Relaxed structures from a DFT study of a free-standing (110) film of 8 cation layers cut from polar orthorhombic (Pca21) ZrO2; polar axis c, at -1.5% biaxial strain, bare

They can include metastable forms, forms that only their symmetry keeps from distorting, and reference structures, such as a clean host or a free molecule. Many lattices were held, and may come from another functional. Learned potentials proposed many of the starting structures, and made any amorphous part.

A bulk crystal (ZrO2), relaxed in r2SCAN+rVV10 with the lattice of the film's plane held:
{"group": "P2_1", "cell": {"a": 5.055, "b": 5.008, "c": 5.256, "beta": 91.44}, "sites": [["O", "2a", 0.0755, 0.888, 0.6273], ["O", "2a", 0.0756, 0.3851, 0.8714], ["O", "2a", 0.4589, 0.5056, 0.2351], ["O", "2a", 0.4601, 0.0076, 0.264], ["Zr", "2a", 0.2654, 0.7588, 0.9689], ["Zr", "2a", 0.2698, 0.257, 0.5306]]}

A film (32 O and 16 Zr atoms), relaxed in r2SCAN+rVV10:
48
Lattice="5.0084 0 0 0 7.2001 0 0 0 27.3" pbc="T T F"
O 0.017 5.202 7.01
O 2.846 0.89 7.054
O 2.466 5.31 7.196
Zr 1.209 3.628 7.435
Zr 1.283 6.964 7.477
O 0.36 1.742 7.557
O 2.985 3.239 8.392
Zr 3.704 1.412 8.848
Zr 3.726 5.176 8.811
O 4.991 6.851 9.147
O 0.512 4.035 9.238
O 2.454 6.914 9.251
O 4.985 1.777 10.66
O 3.061 4.591 10.708
O 2.491 1.867 10.784
Zr 1.21 0.085 10.959
Zr 1.243 3.515 11.114
O 0.552 5.468 11.584
O 3.063 6.96 12.007
Zr 3.731 1.688 12.527
Zr 3.734 5.168 12.653
O 5.001 3.351 12.839
O 0.574 0.658 12.901
O 2.487 3.459 12.931
O 3.079 1.119 14.395
O 4.991 5.519 14.365
O 2.497 5.627 14.457
Zr 1.23 3.81 14.644
Zr 1.229 0.09 14.769
O 0.56 2.018 15.287
O 3.059 3.51 15.71
Zr 3.748 5.463 16.182
Zr 3.718 1.692 16.338
O 4.997 7.11 16.512
O 2.483 0.002 16.638
O 0.559 4.388 16.589
O 4.962 2.066 18.044
O 2.492 2.128 18.15
O 3.021 4.943 18.059
Zr 1.204 0.368 18.45
Zr 1.228 3.804 18.484
O 0.485 5.741 18.903
O 2.874 0.037 19.736
Zr 3.792 2.016 19.82
Zr 3.719 5.349 19.862
O 4.976 3.669 20.099
O 0.35 0.893 20.242
O 2.529 3.777 20.29
